Relaxed point defects in VK3O8 (I-42m)

Each is one defect in a periodic cell, named by the atoms that it adds and removes. Nearby atoms may have rearranged, and its site needn't be the most stable one. Unless it was free, the lattice is the bulk crystal's, which may come from another functional.

One V vacancy (K12O32V3, charge +1, atomic moments summing to 1.8 μB), loosely relaxed in r2SCAN:
47
Lattice="-6.7027 6.7027 0 6.7027 6.7027 0 0 6.7027 -7.5922" pbc="T T T"
K 3.353 16.75 -7.591
O -1.384 12.027 -7.479
O 1.383 14.778 -7.481
O -1.169 8.02 -7.162
O -5.513 12.089 -7.168
O 0.969 7.904 -6.798
O 5.749 12.217 -6.758
O -0.911 12.528 -6.184
O 0.914 14.276 -6.186
K -0.039 10.149 -5.578
K -3.346 13.395 -5.639
K 3.345 13.413 -5.633
K 0.042 16.653 -5.584
O 4.262 9.137 -5.188
O -2.465 9.161 -5.189
O -4.235 10.942 -5.192
O 2.444 10.966 -5.189
K -0.004 6.696 -3.963
O -1.969 8.668 -3.902
O 4.723 8.677 -3.876
O -4.732 11.439 -3.907
O 1.979 11.426 -3.878
V -3.349 10.055 -3.795
V 3.352 10.052 -3.796
O -4.734 8.669 -3.683
O 1.976 8.675 -3.728
O -1.968 11.44 -3.693
O 4.724 11.429 -3.726
K 0 13.405 -3.625
O 2.438 9.134 -2.416
O -4.233 9.168 -2.4
O -2.461 10.95 -2.404
O 4.261 10.971 -2.414
K 0.036 3.45 -2.018
K -3.349 6.708 -1.958
K 3.344 6.696 -1.96
K -0.04 9.951 -2.016
O 0.911 5.826 -1.413
O -0.912 7.571 -1.413
O 5.728 7.9 -0.827
O 0.961 12.198 -0.828
O -5.541 8.002 -0.464
O -1.166 12.094 -0.419
O 1.382 5.325 -0.117
O -1.384 8.074 -0.119
V 0 6.7 -0.001
K -3.354 10.052 -0.009

One V vacancy (K12O32V3, charge +3), loosely relaxed in r2SCAN:
47
Lattice="-6.7027 6.7027 0 6.7027 6.7027 0 0 6.7027 -7.5922" pbc="T T T"
K 3.349 16.739 -7.584
O -1.385 12.031 -7.502
O 1.369 14.781 -7.501
O -1.186 7.799 -7.092
O 5.55 12.4 -6.983
O 1.149 7.77 -6.934
O -5.563 12.373 -6.91
O -0.903 12.488 -6.222
O 0.902 14.321 -6.21
K -0.008 10.091 -5.561
K -0.007 16.704 -5.566
K -3.261 13.384 -5.533
K 3.264 13.439 -5.518
O 4.258 9.139 -5.189
O -2.444 9.162 -5.201
O -4.259 10.926 -5.183
O 2.424 10.977 -5.17
O -1.975 8.674 -3.909
O 4.719 8.671 -3.887
O -4.737 11.423 -3.913
O 1.969 11.426 -3.859
K 0.002 6.703 -3.826
V -3.336 10.044 -3.796
V 3.348 10.051 -3.81
K -0.001 13.407 -3.763
O -4.737 8.661 -3.687
O 1.975 8.679 -3.723
O -1.977 11.419 -3.677
O 4.721 11.423 -3.724
O 2.442 9.133 -2.419
O -4.264 9.159 -2.419
O -2.454 10.929 -2.388
O 4.267 10.951 -2.42
K -3.257 6.712 -2.082
K 3.247 6.659 -2.059
K 0.007 3.397 -2.041
K 0.003 10.009 -2.031
O 0.895 5.774 -1.375
O -0.908 7.628 -1.383
O 5.597 7.716 -0.74
O -5.483 7.754 -0.586
O -1.105 12.355 -0.632
O 1.187 12.363 -0.561
O 1.37 5.32 -0.09
O -1.378 8.085 -0.095
K 3.335 3.341 -0.006
V -0.001 6.712 -0.01

One V vacancy (K12O32V3, charge -1, atomic moments summing to 1.7 μB), loosely relaxed in r2SCAN:
47
Lattice="-6.7027 6.7027 0 6.7027 6.7027 0 0 6.7027 -7.5922" pbc="T T T"
K -3.344 10.046 -7.585
O -1.366 12.033 -7.486
O 1.368 14.774 -7.49
O 1.588 8.295 -7.147
O 5.127 11.786 -7.146
O 0.921 7.644 -6.194
O -0.903 12.511 -6.182
O 5.778 12.464 -6.198
O 0.898 14.309 -6.183
K -3.37 13.395 -5.753
K 3.367 13.406 -5.759
K -0.003 10.052 -5.715
K 0.004 16.759 -5.708
O -2.45 9.146 -5.194
O 4.262 9.127 -5.204
O -4.249 10.949 -5.202
O 2.447 10.963 -5.209
K -0.005 6.699 -3.885
O -1.979 8.676 -3.891
O 4.72 8.673 -3.89
O -4.724 11.427 -3.903
O 1.983 11.429 -3.901
V 3.354 10.049 -3.816
V -3.352 10.051 -3.793
O -4.728 8.683 -3.7
O 1.972 8.679 -3.727
O -1.98 11.425 -3.705
O 4.732 11.42 -3.735
K -0.006 13.409 -3.71
O 2.43 9.146 -2.418
O -4.259 9.155 -2.397
O -2.45 10.959 -2.401
O 4.272 10.966 -2.422
K -3.353 6.711 -1.859
K 0.003 3.334 -1.797
K 3.36 6.701 -1.847
K -0.01 10.079 -1.814
O 0.903 5.798 -1.402
O -0.894 7.602 -1.411
O 5.715 7.676 -1.444
O 0.978 12.448 -1.446
O 5.116 8.263 -0.41
O 1.604 11.829 -0.448
O 1.376 5.331 -0.097
O -1.373 8.077 -0.111
V -0.001 6.703 -0.006
K -3.354 10.047 -0.023

One O vacancy (K12O31V4, charge +1, atomic moments summing to 0.8 μB), loosely relaxed in r2SCAN:
47
Lattice="-6.7027 6.7027 0 6.7027 6.7027 0 0 6.7027 -7.5922" pbc="T T T"
V -0.004 13.406 -7.572
O -1.376 12.029 -7.522
O 1.367 14.78 -7.493
O 5.37 12.06 -7.224
O 1.197 7.932 -7.118
O -0.939 12.471 -6.205
O 0.91 14.328 -6.187
O 6.009 12.694 -6.11
K 0.007 10 -5.688
K -3.411 13.426 -5.737
K 3.378 13.403 -5.724
K 0.005 16.785 -5.672
O -2.448 9.147 -5.184
O 4.268 9.142 -5.228
O -4.252 10.976 -5.178
O 2.444 10.971 -5.231
O -1.979 8.678 -3.886
O 4.711 8.666 -3.925
O -4.721 11.44 -3.878
O 1.966 11.414 -3.929
K -0.008 13.397 -3.865
O 1.956 8.659 -3.819
V 3.329 10.031 -3.841
V -3.353 10.054 -3.78
K 0.018 6.725 -3.695
O -4.735 8.681 -3.705
O -1.977 11.417 -3.658
O 4.711 11.407 -3.696
O 2.381 9.092 -2.489
O -4.281 9.136 -2.396
O -2.45 10.947 -2.359
O 4.214 10.915 -2.414
K -0.012 3.407 -1.975
K -3.288 6.7 -2.03
K 3.38 6.706 -1.945
K 0.009 10.09 -1.89
O 5.861 7.649 -1.453
O 0.963 12.584 -1.453
O 0.932 5.805 -1.376
O -0.9 7.632 -1.38
O 5.243 7.992 -0.191
O 1.317 11.977 -0.185
O 1.367 5.328 -0.073
V -6.588 6.818 -0.065
O -1.383 8.074 -0.082
K 3.3 3.307 -0.001
K 3.332 10.043 -0.012

One interstitial K atom (K13O32V4, charge +1), loosely relaxed in r2SCAN:
49
Lattice="-6.7027 6.7027 0 6.7027 6.7027 0 0 6.7027 -7.5922" pbc="T T T"
V 6.66 13.41 -7.564
O 1.283 18.682 -7.584
O 1.34 8.086 -7.483
O -1.374 12.007 -7.454
O 5.303 12.032 -7.46
K 3.285 13.468 -6.604
O 0.877 14.371 -6.276
O 0.884 7.617 -6.178
O -0.909 12.539 -6.175
O 5.692 12.562 -6.149
K 0.083 10.115 -5.681
K 0 16.813 -5.723
K -3.357 13.404 -5.446
O -2.411 9.094 -5.201
O 4.29 9.133 -5.211
O -4.238 10.944 -5.193
O 2.605 11.115 -5.152
O 4.688 8.596 -3.914
O -1.73 8.884 -3.92
O -4.662 11.423 -3.882
O 1.974 11.378 -3.851
K -3.061 6.706 -3.796
K 0.136 6.703 -3.802
V -3.285 10.055 -3.807
V 3.416 10.055 -3.788
K 0.031 13.407 -3.798
O -4.734 8.731 -3.746
O 2.038 8.684 -3.714
O 4.969 11.229 -3.684
O -2.015 11.516 -3.683
O -4.093 8.99 -2.449
O 2.467 9.164 -2.404
O -2.411 10.977 -2.387
O 4.298 11.017 -2.398
K 3.347 6.706 -2.143
K 0.084 3.287 -1.921
K 0.002 9.998 -1.878
O -1.01 7.544 -1.453
O 0.882 5.789 -1.424
O 5.794 7.571 -1.424
O 0.877 12.442 -1.323
K -3.42 6.638 -0.984
O 1.34 5.322 -0.12
O -1.396 8.077 -0.142
O 5.326 8.099 -0.145
K -3.341 3.351 -0.004
K 3.345 3.352 -0.002
V -0.041 6.7 -0.034
O 1.287 8.128 -0.015

One interstitial V atom (K12O32V5, charge +1), loosely relaxed in r2SCAN:
49
Lattice="-6.7027 6.7027 0 6.7027 6.7027 0 0 6.7027 -7.5922" pbc="T T T"
O 1.372 8.19 -7.477
O -1.352 12.112 -7.469
V 0.029 13.481 -7.548
O 1.388 14.842 -7.499
K 3.366 10.191 -7.4
O 5.786 12.508 -6.496
K 3.446 13.617 -6.287
O 0.87 7.617 -6.225
O -0.958 12.611 -6.153
O 0.948 14.406 -6.174
K 0.103 10.132 -5.864
K -0.085 16.824 -5.873
O -2.27 9.164 -5.296
K -3.452 13.343 -5.308
O -4.32 10.613 -5.154
O 4.221 9.301 -5.06
O 2.463 11.313 -4.97
O -1.921 5.744 -4.262
O -1.647 8.838 -4.018
V -3.22 9.872 -3.878
O -4.826 11.111 -3.889
K -0.097 13.464 -3.851
O 1.834 8.637 -3.835
O 4.711 8.756 -3.782
O 1.588 11.318 -3.803
K 0.198 6.768 -3.682
V 3.187 9.965 -3.657
O 2.435 14.082 -3.717
V 3.354 12.312 -3.484
O -2.235 11.397 -3.434
O -4.154 8.575 -2.899
O 2.217 8.928 -2.44
O 3.855 11.066 -2.287
O -2.66 10.689 -2.229
K -0.165 3.486 -1.995
K 3.437 6.645 -1.86
K -0.064 10.159 -1.887
O 5.916 7.696 -1.559
O 1.125 12.578 -1.47
O -0.868 7.698 -1.351
O 0.945 5.817 -1.329
K -3.289 6.97 -0.94
O 5.382 8.14 -0.278
O -1.308 12.082 -0.243
O -5.28 5.397 -0.114
V -6.633 6.77 -0.141
O 1.395 5.402 -0.005
O -1.266 8.231 -0.044
K 3.324 10.077 -0.015

One interstitial V atom (K12O32V5, charge +2, atomic moments summing to 0.9 μB), loosely relaxed in r2SCAN:
49
Lattice="-6.7027 6.7027 0 6.7027 6.7027 0 0 6.7027 -7.5922" pbc="T T T"
O 1.432 8.152 -7.509
V 0.069 13.427 -7.488
O -1.251 14.873 -7.491
K 3.428 10.133 -7.414
O -1.326 12.055 -7.445
O 1.403 14.81 -7.397
K 3.513 13.562 -6.56
O 5.886 12.467 -6.421
O 0.984 7.588 -6.232
O -0.891 12.496 -6.123
O 1.035 14.279 -6.082
K 0.034 10.022 -5.948
K 0.104 16.766 -5.904
K -3.3 13.473 -5.391
O -2.384 9.076 -5.275
O -4.183 10.932 -5.261
O 2.465 11.179 -4.996
O 4.364 9.436 -4.931
O -2.22 6.076 -4.349
V -3.242 10.023 -3.954
O -4.775 11.246 -3.97
O -1.839 8.8 -3.949
O 1.471 11.219 -3.917
K -0.179 13.479 -3.822
K 0.113 6.717 -3.747
O 4.673 8.769 -3.661
O 1.929 8.507 -3.645
V 3.142 9.904 -3.635
V 3.073 12.498 -3.645
O -2.148 11.434 -3.454
O -4.322 7.421 -3.347
O -4.592 8.818 -3.283
O 3.692 11.213 -2.46
O 2.276 8.93 -2.281
O -2.638 10.715 -2.276
K -0.04 3.426 -1.92
K 3.406 6.592 -1.933
K -0.063 10.147 -1.845
O 5.91 7.647 -1.506
O 1.107 12.528 -1.489
O 0.924 5.834 -1.348
O -0.835 7.715 -1.231
K -3.235 6.888 -0.933
O -1.243 1.44 -0.214
O -1.27 12.044 -0.153
O 1.453 12.037 -0.152
K -3.324 3.375 -0.059
O 1.414 5.337 -0.063
V -6.578 6.725 -0.117

One interstitial O atom (K12O33V4, charge -2), relaxed in r2SCAN:
49
Lattice="-6.7027 6.7027 0 6.7027 6.7027 0 0 6.7027 -7.5922" pbc="T T T"
V 0.053 13.342 -7.471
O -1.34 12 -7.405
O -1.303 14.714 -7.45
O 1.408 14.725 -7.404
O -4.597 14.723 -6.942
O -1.383 18.01 -6.852
O -0.814 12.358 -6.089
O 1.055 14.191 -6.09
O -0.203 6.925 -5.938
K 0.114 9.684 -5.804
K 3.736 13.308 -5.799
K -3.25 13.389 -5.4
K 0.032 16.626 -5.408
O -4.282 10.986 -5.269
O 2.453 10.959 -5.268
O -2.441 9.162 -5.184
O 4.261 9.148 -5.05
O -4.779 11.476 -3.981
O 1.938 11.454 -3.992
O -2.019 8.747 -3.843
V -3.39 10.104 -3.846
V 3.276 10.124 -3.778
O -4.756 8.715 -3.74
O 1.939 8.708 -3.717
O 4.678 8.72 -3.712
O -2.024 11.48 -3.739
O 4.687 11.468 -3.699
K 0.024 13.372 -3.697
K -0.043 6.741 -3.5
O -4.335 9.269 -2.458
O -2.559 11.053 -2.451
O 2.256 9.265 -2.399
O 4.122 11.134 -2.388
K -0.17 3.362 -1.892
K 3.329 6.858 -1.858
K -3.433 6.904 -1.614
K -0.203 10.159 -1.553
O 1.016 12.408 -1.558
O 5.767 7.615 -1.416
O 0.92 5.759 -1.339
O -0.91 7.622 -1.209
O 4.994 8.412 -0.464
O 1.064 1.56 -0.307
O 5.215 5.631 -0.26
O 1.316 12.049 -0.16
K 3.288 3.408 -0.096
O 1.399 5.279 -0.05
V -6.67 6.716 -0.007
K 3.241 10.159 -0.029

K in place of one V atom (K13O32V3, charge +2, atomic moments summing to 1.7 μB), loosely relaxed in r2SCAN:
48
Lattice="-6.7027 6.7027 0 6.7027 6.7027 0 0 6.7027 -7.5922" pbc="T T T"
O 4.566 12.435 -7.539
V -0.064 13.41 -7.469
O -1.386 11.998 -7.386
O 1.335 12.053 -7.399
O 1.266 14.826 -7.39
O -5.178 12.67 -7.347
O 1.478 8.417 -6.819
K -0.611 7.177 -6.057
O -0.987 12.528 -6.085
O 0.715 14.432 -6.095
K -3.289 13.467 -5.57
K 2.995 13.465 -5.627
K 0.02 16.815 -5.558
K 0.058 10.285 -5.442
O -2.37 9.078 -5.304
O -4.185 10.938 -5.265
O 4.324 9.164 -5.204
O 2.531 10.976 -5.145
O -1.929 8.568 -3.995
O -4.676 11.384 -3.965
O 4.781 8.666 -3.904
V -3.306 9.978 -3.881
O -4.71 8.649 -3.795
V 3.434 10.045 -3.796
O 2.059 11.439 -3.834
O 2.019 8.678 -3.746
O -1.924 11.349 -3.731
O 4.827 11.418 -3.744
K 0.014 13.388 -3.745
K 0.158 6.56 -3.313
O -4.241 9.108 -2.491
O -2.434 10.83 -2.468
O 2.498 9.109 -2.429
O 4.396 10.938 -2.425
K 3.279 6.593 -2.233
K -3.269 6.656 -2.127
K 0.025 9.931 -1.969
K 0.065 3.302 -1.761
O 5.818 7.367 -1.272
O -0.951 7.556 -1.342
O 0.983 5.725 -1.154
O 1.472 11.903 -0.787
O -1.119 12.332 -0.722
O 4.903 7.993 -0.624
O -5.121 7.619 -0.262
O -1.454 8.034 -0.067
K -3.33 10.045 -0.051
K 3.334 10.06 -0.043

K in place of one V atom (K13O32V3, charge +4, atomic moments summing to 3.4 μB), loosely relaxed in r2SCAN:
48
Lattice="-6.7027 6.7027 0 6.7027 6.7027 0 0 6.7027 -7.5922" pbc="T T T"
K -3.528 10.252 -7.584
V -0.023 13.556 -7.587
O 1.416 12.095 -7.498
O 1.329 14.833 -7.418
O -5.438 12.372 -7.027
O 1.63 7.868 -6.763
K -0.877 7.468 -6.589
O 4.923 11.694 -6.437
O -0.884 12.371 -6.381
O 0.778 14.425 -6.131
O -2.409 9.168 -5.401
K -3.164 13.375 -5.395
K 3.051 13.486 -5.404
K 0.122 16.804 -5.429
O 4.331 9.19 -5.274
K 0.106 10.143 -5.29
O -4.166 10.986 -5.153
O 2.5 11.005 -5.067
O -1.886 8.587 -4.15
O 4.84 8.7 -4.025
V -3.218 9.995 -3.875
O 2.101 8.604 -3.791
O -4.646 8.657 -3.753
V 3.427 9.991 -3.805
O -4.612 11.395 -3.831
O -1.854 11.376 -3.764
K 0.078 13.353 -3.8
O 2.055 11.385 -3.727
K 0.145 6.634 -3.624
O 4.828 11.361 -3.636
O 2.51 8.987 -2.455
O -4.062 9.066 -2.486
O -2.25 10.81 -2.481
O 4.367 10.86 -2.384
K 0.21 3.319 -2.174
K 3.231 6.419 -2.059
K -3.229 6.647 -2.007
K 0.161 10.11 -1.784
O 5.603 7.651 -1.644
O -0.853 7.681 -1.495
O 0.864 5.654 -1.155
O 4.796 8.527 -1.227
O 1.023 12.704 -0.634
O -5.37 7.885 -0.42
O -1.348 8.12 -0.201
K -3.458 9.869 -0.052
O -1.606 11.824 -0.089
O -1.431 5.394 -0.024

K in place of one V atom (K13O32V3, charge -2, atomic moments summing to 1.6 μB), loosely relaxed in r2SCAN:
48
Lattice="-6.7027 6.7027 0 6.7027 6.7027 0 0 6.7027 -7.5922" pbc="T T T"
V 0.002 13.406 -7.583
K -3.346 10.056 -7.528
O -1.347 11.96 -7.47
O 1.354 14.848 -7.479
O 1.449 8.622 -6.853
O 5.286 11.493 -6.881
O -0.894 12.491 -6.183
O 0.906 14.321 -6.188
K -3.369 13.378 -6.126
K 3.383 13.429 -6.133
O 1.073 7.925 -5.728
O 5.643 12.183 -5.747
O -2.419 9.127 -5.204
O 4.098 9.07 -5.236
K 0.042 10.229 -5.244
O -4.285 10.981 -5.208
O 2.602 11.033 -5.244
K -0.044 16.585 -5.247
O 4.557 8.528 -3.959
O 2.142 11.586 -3.971
O -1.938 8.689 -3.894
O -4.761 11.424 -3.898
K 0.001 6.7 -3.763
V -3.351 10.057 -3.805
V 3.351 10.057 -3.803
K 0 13.411 -3.842
O -4.717 8.648 -3.699
O -1.987 11.467 -3.706
O 1.82 8.848 -3.625
O 4.879 11.266 -3.641
K -3.188 6.662 -2.359
O -4.275 9.132 -2.392
O 2.375 9.317 -2.355
O 4.334 10.811 -2.364
O -2.427 10.989 -2.396
K 3.182 6.75 -2.344
O 5.479 7.768 -1.853
O 1.22 12.34 -1.867
K 0.024 3.32 -1.464
K -0.021 10.086 -1.471
O 0.905 5.806 -1.416
O -0.908 7.593 -1.415
O 4.792 8.129 -0.715
O 1.917 11.965 -0.741
O 1.442 5.356 -0.13
O -1.437 8.049 -0.128
K -3.342 10.055 -0.067
K -6.682 6.709 -0.009

K in place of one V atom (K13O32V3, charge -4), loosely relaxed in r2SCAN:
48
Lattice="-6.7027 6.7027 0 6.7027 6.7027 0 0 6.7027 -7.5922" pbc="T T T"
K 0.006 6.705 -7.58
K -3.354 10.06 -7.491
O -1.383 12.005 -7.477
O 1.394 14.807 -7.473
O 1.687 8.44 -6.929
O 5.022 11.663 -6.937
O -0.891 12.505 -6.188
O 0.903 14.304 -6.185
K -3.327 13.429 -5.764
K 3.339 13.38 -5.78
O 1.13 7.849 -5.728
O 5.576 12.247 -5.732
K -0.033 16.702 -5.654
K 0.043 10.104 -5.646
O -2.425 9.126 -5.192
O 4.196 9.172 -5.245
O 2.511 10.934 -5.246
O -4.278 10.982 -5.193
O 1.983 11.466 -3.951
O 4.721 8.647 -3.942
O -1.962 8.664 -3.881
O -4.74 11.446 -3.883
K -0.003 6.699 -3.807
V -3.352 10.056 -3.806
V 3.354 10.056 -3.797
K -0.001 13.409 -3.794
O -4.741 8.667 -3.722
O -1.96 11.445 -3.723
O 4.759 11.422 -3.653
O 1.944 8.686 -3.645
O -4.277 9.132 -2.413
O -2.426 10.982 -2.414
O 2.475 9.214 -2.347
O 4.228 10.906 -2.347
K -3.291 6.675 -1.942
K 3.302 6.742 -1.948
O 5.566 7.828 -1.864
O 1.145 12.294 -1.867
K -0.021 3.378 -1.825
K 0.024 10.04 -1.825
O 0.905 5.808 -1.418
O -0.894 7.603 -1.416
O 4.969 8.376 -0.664
O 1.739 11.735 -0.672
O 1.405 5.316 -0.129
O -1.395 8.092 -0.126
K -3.355 10.05 -0.108
V 0.006 6.705 -0.004

K in place of one V atom (K13O32V3, charge +1, atomic moments summing to 0.9 μB), relaxed in r2SCAN:
48
Lattice="-6.7027 6.7027 0 6.7027 6.7027 0 0 6.7027 -7.5922" pbc="T T T"
O 4.505 12.374 -7.462
V -0.067 13.414 -7.466
O -1.398 12.009 -7.391
O 1.302 12.057 -7.378
O -5.248 12.635 -7.388
O 1.258 14.832 -7.366
O 1.435 8.442 -6.833
K -0.616 7.148 -6.109
O -1.01 12.538 -6.086
O 0.682 14.441 -6.078
K -3.341 13.495 -5.659
K 2.993 13.485 -5.644
K 0.011 16.872 -5.623
K 0.064 10.283 -5.436
O -2.369 9.088 -5.301
O -4.168 10.948 -5.271
O 4.328 9.171 -5.232
O 2.537 10.993 -5.146
O -1.93 8.564 -3.997
O -4.661 11.397 -3.971
O 4.775 8.659 -3.935
V -3.303 9.984 -3.883
O -4.711 8.658 -3.811
O 2.019 8.687 -3.776
V 3.443 10.041 -3.81
O 2.072 11.445 -3.83
O 4.837 11.415 -3.762
O -1.907 11.341 -3.726
K 0.017 13.382 -3.668
K 0.184 6.568 -3.328
O -4.245 9.112 -2.503
O 2.497 9.098 -2.45
O -2.422 10.817 -2.465
O 4.43 10.918 -2.442
K 3.349 6.588 -2.189
K -3.252 6.654 -2.111
K 0.035 9.978 -1.936
K 0.064 3.234 -1.616
O -0.924 7.563 -1.352
O 5.805 7.33 -1.254
O 0.991 5.727 -1.153
O 1.55 11.913 -0.892
O 4.88 8.017 -0.617
O -1.069 12.291 -0.536
O -5.119 7.607 -0.282
O -1.459 8.045 -0.09
K -3.355 10.031 -0.058
K 3.332 10.068 -0.064

K in place of one V atom (K13O32V3, charge -1, atomic moments summing to 2.5 μB), loosely relaxed in r2SCAN:
48
Lattice="-6.7027 6.7027 0 6.7027 6.7027 0 0 6.7027 -7.5922" pbc="T T T"
K -6.669 13.413 -7.586
K -3.345 10.054 -7.536
O -1.331 11.994 -7.492
O 1.328 14.815 -7.504
O 5.287 11.49 -6.873
O 1.455 8.623 -6.844
O -0.893 12.494 -6.191
O 0.897 14.322 -6.198
K -3.38 13.397 -6.103
K 3.389 13.425 -6.121
O 5.644 12.182 -5.754
O 1.06 7.925 -5.733
O 2.611 11.027 -5.254
O -2.413 9.131 -5.19
O 4.125 9.078 -5.24
K 0.063 10.229 -5.224
O -4.273 10.981 -5.204
K -0.038 16.594 -5.231
O 4.565 8.526 -3.962
O 2.151 11.592 -3.986
O -1.957 8.72 -3.866
O -4.737 11.406 -3.888
K -0.005 6.702 -3.75
V -3.349 10.061 -3.802
V 3.357 10.059 -3.803
K -0.007 13.418 -3.849
O -4.691 8.672 -3.722
O -2.008 11.451 -3.721
O 1.83 8.843 -3.632
O 4.895 11.261 -3.628
K -3.193 6.659 -2.369
K 3.165 6.758 -2.367
O -4.28 9.138 -2.402
O 2.378 9.31 -2.359
O 4.327 10.823 -2.357
O -2.432 10.996 -2.401
O 1.213 12.338 -1.879
O 5.462 7.765 -1.839
K 0.011 3.318 -1.467
K -0.022 10.078 -1.499
O 0.911 5.799 -1.402
O -0.92 7.591 -1.404
O 1.908 11.936 -0.77
O 4.772 8.105 -0.71
O 1.41 5.372 -0.098
O -1.412 8.03 -0.101
K -3.344 10.052 -0.062
V 0 6.702 -0.004

K in place of one O atom (K13O31V4, charge +1), loosely relaxed in r2SCAN:
48
Lattice="-6.7027 6.7027 0 6.7027 6.7027 0 0 6.7027 -7.5922" pbc="T T T"
K -3.13 16.729 -7.58
V -6.609 13.39 -7.538
O 1.369 14.825 -7.468
O 5.38 11.971 -7.4
O 1.142 7.666 -6.67
O -0.724 12.264 -6.296
O 0.968 14.26 -6.182
O 5.915 12.494 -6.121
K 0.014 16.704 -5.974
K 3.394 13.242 -5.771
K -3.261 13.264 -5.7
O 2.297 10.807 -5.312
O 4.248 9.079 -5.223
O -4.263 10.84 -5.189
O -2.552 8.972 -5.038
K -0.132 9.844 -4.927
O 1.875 11.324 -4.007
O 4.683 8.638 -3.902
V 3.265 9.991 -3.871
O -4.705 11.434 -3.929
K 0.026 6.69 -3.811
O 4.558 11.455 -3.829
K 0.005 13.365 -3.818
O -2.08 8.587 -3.705
O 1.964 8.574 -3.735
V -3.416 10.008 -3.713
O -1.984 11.36 -3.698
O -4.779 8.66 -3.534
K -0.118 3.476 -2.833
O 4.135 10.978 -2.507
O 2.389 9.101 -2.439
O -2.454 10.958 -2.377
O -4.396 9.231 -2.239
K -3.281 6.746 -1.957
K 3.531 6.764 -1.868
K 0.022 10.112 -1.709
O 1.03 5.783 -1.468
O -0.83 7.591 -1.394
O 1.005 12.6 -1.375
O 6.064 7.823 -1.276
O 1.658 5.503 -0.176
O 1.396 11.895 -0.154
K 0.498 3.243 -0.124
O -1.313 7.989 -0.074
K -3.288 3.314 -0.011
O -1.253 5.26 -0.041
V 0.11 6.655 -0.033
O 5.304 8.009 -0.035

K in place of one O atom (K13O31V4, charge +2, atomic moments summing to 0.8 μB), loosely relaxed in r2SCAN:
48
Lattice="-6.7027 6.7027 0 6.7027 6.7027 0 0 6.7027 -7.5922" pbc="T T T"
V 0.038 6.783 -7.559
V 0.009 13.46 -7.579
K 3.303 16.75 -7.574
K 3.258 10.109 -7.54
O -1.282 11.918 -7.511
O 1.384 14.768 -7.449
O 5.242 12.039 -7.31
O 1.086 7.792 -6.753
O -1.095 12.644 -6.274
O 5.811 12.57 -6.126
O 0.875 14.366 -6.143
K 3.295 13.436 -5.956
K -0.084 10.106 -5.646
K -0.082 16.763 -5.631
O 4.188 9.092 -5.173
O -2.535 9.186 -5.158
O 2.403 10.978 -5.201
O -4.353 10.985 -5.104
K -3.484 13.407 -4.835
O -1.99 8.751 -3.878
O 1.902 11.415 -3.908
O 4.66 8.684 -3.849
V 3.291 10.054 -3.794
O -4.814 11.41 -3.782
K -0.059 13.423 -3.791
K -0.024 6.752 -3.74
O 1.89 8.716 -3.68
V -3.418 10.065 -3.727
O 4.717 11.376 -3.733
O -4.806 8.732 -3.634
O -2.053 11.472 -3.622
K -3.36 6.702 -2.923
O 2.385 9.155 -2.383
O 4.198 11.002 -2.416
O -4.283 9.089 -2.311
O -2.502 10.983 -2.332
K -0.026 3.47 -2.018
K -0.028 10.121 -1.915
K 3.4 6.759 -1.707
O 0.925 5.859 -1.39
O -1.048 7.578 -1.326
O 5.918 7.733 -1.333
O 1.085 12.688 -1.319
O 1.389 5.437 -0.076
K -3.364 6.791 -0.108
O 5.226 8.017 -0.093
O -1.26 8.308 -0.095
O 1.185 11.912 -0.094

V in place of one O atom (K12O31V5, charge +1), loosely relaxed in r2SCAN:
48
Lattice="-6.7027 6.7027 0 6.7027 6.7027 0 0 6.7027 -7.5922" pbc="T T T"
V -0.005 13.539 -7.479
O 1.46 14.79 -7.547
K 3.241 9.974 -7.38
O -1.442 12.247 -7.257
O 1.012 8.457 -7.203
O 1.332 12.127 -7.25
O 0.988 14.541 -6.19
O -1.122 13.019 -6.054
V -0.039 8.016 -5.976
O -0.066 6.261 -5.918
O -1.749 8.855 -5.736
K -3.683 13.365 -5.73
K -0.116 16.852 -5.655
K 3.337 13.319 -5.563
O -4.135 10.7 -5.36
K -0.031 10.903 -5.311
O 4.205 8.964 -4.989
O 2.517 10.826 -5.001
O 0.664 8.447 -4.544
O -2.027 9.084 -4.359
O -4.732 11.258 -4.157
O 5.063 8.873 -3.815
O 2.126 11.571 -3.804
K 0.099 13.59 -3.778
V -3.345 10.149 -3.682
O 4.815 11.609 -3.699
O -2.155 11.741 -3.724
V 3.554 10.097 -3.64
O -4.604 8.663 -3.499
K 0.178 6.251 -3.295
O 2.642 9.162 -2.604
O -2.38 11.076 -2.454
O -2.141 4.373 -2.339
O -4.005 9.173 -2.268
K 0.168 9.867 -2.121
K 0.091 3.084 -1.783
K -3.266 6.654 -1.848
K 3.203 6.746 -1.836
O 0.997 12.337 -1.529
O 5.736 7.273 -1.419
O -0.819 7.589 -1.433
O 0.912 5.571 -1.034
O -1.274 8.245 -0.216
O -1.273 11.442 -0.17
O 1.479 12.002 -0.192
V -0.272 12.718 -0.221
O 5.194 7.532 -0.098
K 3.431 10.026 -0.144

V in place of one O atom (K12O31V5, charge +3, atomic moments summing to 1.8 μB), loosely relaxed in r2SCAN:
48
Lattice="-6.7027 6.7027 0 6.7027 6.7027 0 0 6.7027 -7.5922" pbc="T T T"
V 6.564 13.263 -7.564
V 0.051 13.447 -7.554
K 3.437 10.136 -7.448
O 1.343 8.035 -7.326
O 1.41 14.799 -7.35
O 5.319 12.023 -7.123
O -0.97 12.434 -6.284
O 0.904 14.292 -6.08
O 5.923 12.615 -5.927
K 0.023 10.001 -5.752
K -3.402 13.433 -5.735
K 3.279 13.328 -5.556
K -0.063 16.673 -5.584
O 4.233 9.097 -5.207
O 2.383 10.924 -5.215
O -2.505 9.126 -5.111
O -4.276 10.902 -5.118
K -0.155 13.26 -4.029
O 1.9 8.593 -3.899
O 4.661 8.607 -3.899
O 1.882 11.351 -3.911
O -2.08 8.666 -3.797
V 3.246 9.953 -3.844
V -3.247 10.161 -3.776
O -4.745 11.325 -3.806
K 0.056 6.762 -3.627
O -1.988 11.425 -3.612
O 4.625 11.353 -3.636
O -4.99 8.419 -3.282
O 2.282 8.982 -2.538
O 4.072 10.799 -2.389
O -4.218 9.192 -2.251
O -2.379 11.033 -2.267
K -0.179 3.796 -2.005
K -2.903 6.543 -1.977
K 0.104 10.126 -1.854
K 3.418 6.808 -1.821
V -5.428 7.982 -1.454
O 1.041 5.925 -1.354
O 5.989 7.757 -1.403
O 1.049 12.695 -1.413
O -0.763 7.746 -1.348
O -1.267 1.432 -0.096
O 1.39 5.332 -0.067
O -5.271 5.431 -0.112
O -1.357 8.093 -0.061
O -1.349 5.35 -0.039
K 3.319 10.024 -0.007
